Relaxed crystal structures

K2Cr2O7 (C2/c), relaxed in r2SCAN+U:
{"group": "C2/c", "cell": {"a": 12.976, "b": 7.369, "c": 7.426, "beta": 91.92}, "sites": [["K", "8f", 0.354, 0.8553, 0.6372], ["Cr", "8f", 0.1033, 0.1737, 0.3687], ["O", "4e", 0, 0.0667, 0.25], ["O", "8f", 0.1773, 0.0201, 0.4544], ["O", "8f", 0.0591, 0.3048, 0.5221], ["O", "8f", 0.1651, 0.2966, 0.2288]]}

CuCr2O7 (C2/c), relaxed in r2SCAN+U:
{"group": "C2/c", "cell": {"a": 7.569, "b": 8.486, "c": 9.782, "beta": 113.98}, "sites": [["Cu", "4a", 0, 0, 0], ["Cr", "8f", 0.2124, 0.2273, 0.2845], ["O", "4e", 0, 0.3341, 0.25], ["O", "8f", 0.223, 0.0947, 0.4028], ["O", "8f", 0.1888, 0.1475, 0.1259], ["O", "8f", 0.3972, 0.3458, 0.3462]]}

Au2CrO6 (Ccce), relaxed in r2SCAN+U:
{"group": "Ccce", "origin": 2, "cell": {"a": 4.189, "b": 14.92, "c": 7.992}, "sites": [["Au", "8f", 0, 0.5873, 0.25], ["Cr", "4a", 0, 0.25, 0.25], ["O", "8h", 0.25, 0, 0.1275], ["O", "16i", 0.2282, 0.1841, 0.1346]]}

Ag2Cr2O7 (P-1), relaxed in r2SCAN+U:
{"group": "P-1", "cell": {"a": 6.79, "b": 7.736, "c": 6.984, "alpha": 123.01, "beta": 98.92, "gamma": 90.16}, "sites": [["Ag", "2i", 0.6429, 0.7276, 0.134], ["Ag", "2i", 0.9366, 0.2462, 0.4808], ["Cr", "2i", 0.4062, 0.1842, 0.3108], ["Cr", "2i", 0.1325, 0.7544, 0.0255], ["O", "2i", 0.2524, -0.0273, 0.0626], ["O", "2i", 0.4404, 0.3477, 0.2427], ["O", "2i", 0.0126, 0.6149, 0.7596], ["O", "2i", 0.6161, 0.0974, 0.3591], ["O", "2i", 0.9829, 0.8321, 0.2148], ["O", "2i", 0.283, 0.2676, 0.5229], ["O", "2i", 0.3042, 0.6309, 0.0759]]}

Ag6Cr2O9 (Fm-3m), relaxed in r2SCAN+U:
{"group": "Fm-3m", "cell": {"a": 9.892}, "sites": [["Ag", "24e", 0.2324, 0, 0], ["Cr", "8c", 0.25, 0.25, 0.25], ["O", "4a", 0, 0, 0], ["O", "32f", 0.3467, 0.3467, 0.3467]]}

Ag8Cr3O13 (P-4), relaxed in r2SCAN+U:
{"group": "P-4", "cell": {"a": 6.881, "c": 7.545}, "sites": [["Ag", "4h", 0.2204, 0.116, 0.1669], ["Ag", "2g", 0, 0.5, 0.0948], ["Ag", "1b", 0, 0, 0.5], ["Ag", "1d", 0.5, 0.5, 0.5], ["Cr", "1c", 0.5, 0.5, 0], ["Cr", "2g", 0, 0.5, 0.5285], ["O", "1a", 0, 0, 0], ["O", "4h", 0.3048, 0.5146, 0.1266], ["O", "4h", 1.0362, 0.3098, 0.4008], ["O", "4h", 0.1939, 0.54, 0.6552]]}

ZnCr2O7 (C2/c), relaxed in r2SCAN+U:
{"group": "C2/c", "cell": {"a": 7.036, "b": 8.73, "c": 10.064, "beta": 112.32}, "sites": [["Zn", "4a", 0, 0, 0], ["Cr", "8f", 0.2282, 0.1998, 0.3001], ["O", "4e", 0, 0.3059, 0.25], ["O", "8f", 0.2131, 0.0741, 0.4136], ["O", "8f", 0.2269, 0.1177, 0.1556], ["O", "8f", 0.4214, 0.313, 0.3686]]}

CuCr2O7 (C2/c), relaxed in r2SCAN:
{"group": "C2/c", "cell": {"a": 9.033, "b": 4.95, "c": 14.62, "beta": 109.25}, "sites": [["Cu", "4a", 0, 0, 0], ["Cr", "8f", 0.9141, 0.4968, 0.125], ["O", "4e", 0, 0.4754, 0.25], ["O", "8f", 0.2429, 0.121, 0.0995], ["O", "8f", 0.9025, 0.1935, 0.0793], ["O", "8f", 0.0207, 0.6876, 0.081]]}

Na6Cr2O9 (Fm-3m), relaxed in r2SCAN:
{"group": "Fm-3m", "cell": {"a": 9.863}, "sites": [["Na", "24e", 0.2374, 0, 0], ["Cr", "8c", 0.25, 0.25, 0.25], ["O", "4a", 0, 0, 0], ["O", "32f", 0.346, 0.346, 0.346]]}

Hg2CrO5 (C2/m), relaxed in r2SCAN:
{"group": "C2/m", "cell": {"a": 10.829, "b": 7.028, "c": 7.988, "beta": 118.39}, "sites": [["Hg", "4e", 0.25, 0.25, 0], ["Hg", "4i", 0.0687, 0, 0.2468], ["Cr", "4i", 0.1025, 0.5, 0.3302], ["O", "4i", 0.1441, 0, -0.0073], ["O", "4i", 0.1847, 0.5, 0.2058], ["O", "4i", 0.2841, 0, 0.4377], ["O", "8j", 0.0013, 0.3106, 0.2773]]}

Ag2CrO5 (C2/m), relaxed in r2SCAN:
{"group": "C2/m", "cell": {"a": 9.971, "b": 6.936, "c": 8.399, "beta": 120.62}, "sites": [["Ag", "4e", 0.25, 0.25, 0], ["Ag", "4i", 0.0894, 0, 0.2361], ["Cr", "4i", 0.0711, 0.5, 0.2891], ["O", "4i", 0.1516, 0, 0.0114], ["O", "4i", 0.1594, 0.5, 0.1736], ["O", "4i", 0.302, 0, 0.492], ["O", "8j", 0.96, 0.2995, 0.237]]}

Hg2CrO5 (C2/m), relaxed in r2SCAN+U:
{"group": "C2/m", "cell": {"a": 10.828, "b": 7.031, "c": 7.99, "beta": 118.41}, "sites": [["Hg", "4e", 0.25, 0.25, 0], ["Hg", "4i", 0.0687, 0, 0.2467], ["Cr", "4i", 0.1025, 0.5, 0.3301], ["O", "4i", 0.1441, 0, -0.0074], ["O", "4i", 0.1848, 0.5, 0.2058], ["O", "4i", 0.284, 0, 0.4377], ["O", "8j", 0.0013, 0.3107, 0.2771]]}

Hg2CrO5 (P-1), relaxed in r2SCAN+U:
{"group": "P-1", "cell": {"a": 5.772, "b": 6.275, "c": 7.277, "alpha": 99.71, "beta": 101.35, "gamma": 103.33}, "sites": [["Hg", "1a", 0, 0, 0], ["Hg", "1b", 0, 0, 0.5], ["Hg", "2i", 0.3547, 0.7243, 0.2779], ["Cr", "2i", 0.3252, 0.6601, 0.7677], ["O", "2i", 0.0492, 0.6214, 0.8], ["O", "2i", 0.0787, 0.8834, 0.2442], ["O", "2i", 0.3588, 0.4141, 0.6518], ["O", "2i", 0.3645, 0.8462, 0.6333], ["O", "2i", 0.4759, 0.2427, 0.0269]]}

Hg2CrO5 (P-1), relaxed in r2SCAN:
{"group": "P-1", "cell": {"a": 5.772, "b": 6.274, "c": 7.276, "alpha": 99.71, "beta": 101.35, "gamma": 103.33}, "sites": [["Hg", "1a", 0, 0, 0], ["Hg", "1b", 0, 0, 0.5], ["Hg", "2i", 0.3547, 0.7242, 0.2779], ["Cr", "2i", 0.3252, 0.6601, 0.7677], ["O", "2i", 0.0491, 0.6214, 0.7998], ["O", "2i", 0.0787, 0.8833, 0.2442], ["O", "2i", 0.3588, 0.4142, 0.6518], ["O", "2i", 0.3646, 0.8463, 0.6334], ["O", "2i", 0.476, 0.2427, 0.0268]]}

Hg2CrO5 (P21/c), relaxed in r2SCAN+U:
{"group": "P2_1/n", "cell": {"a": 9.398, "b": 7.351, "c": 7.208, "beta": 98.19}, "sites": [["Hg", "4e", 0.2543, 0.1483, 0.2518], ["Hg", "4e", 0.5517, 0.3903, 0.2557], ["Cr", "4e", 0.9175, 0.354, 0.2632], ["O", "4e", 0.3322, 0.4014, 0.1794], ["O", "4e", 0.7638, 0.3818, 0.3602], ["O", "4e", 0.0356, 0.2508, 0.4152], ["O", "4e", 0.9813, 0.5492, 0.2085], ["O", "4e", 0.8899, 0.2287, 0.0762]]}

Hg2CrO5 (P21/m), relaxed in r2SCAN+U:
{"group": "P2_1/m", "cell": {"a": 9.367, "b": 6.594, "c": 5.554, "beta": 132.48}, "sites": [["Hg", "2a", 0, 0, 0], ["Hg", "2d", 0.5, 0, 0.5], ["Cr", "2e", 0.2381, 0.25, 0.72], ["O", "4f", 0.1496, 0.0432, 0.4839], ["O", "2e", 0.1888, 0.25, 0.9564], ["O", "2e", 0.4659, 0.25, 0.9504], ["O", "2e", 0.6709, 0.25, 0.7081]]}
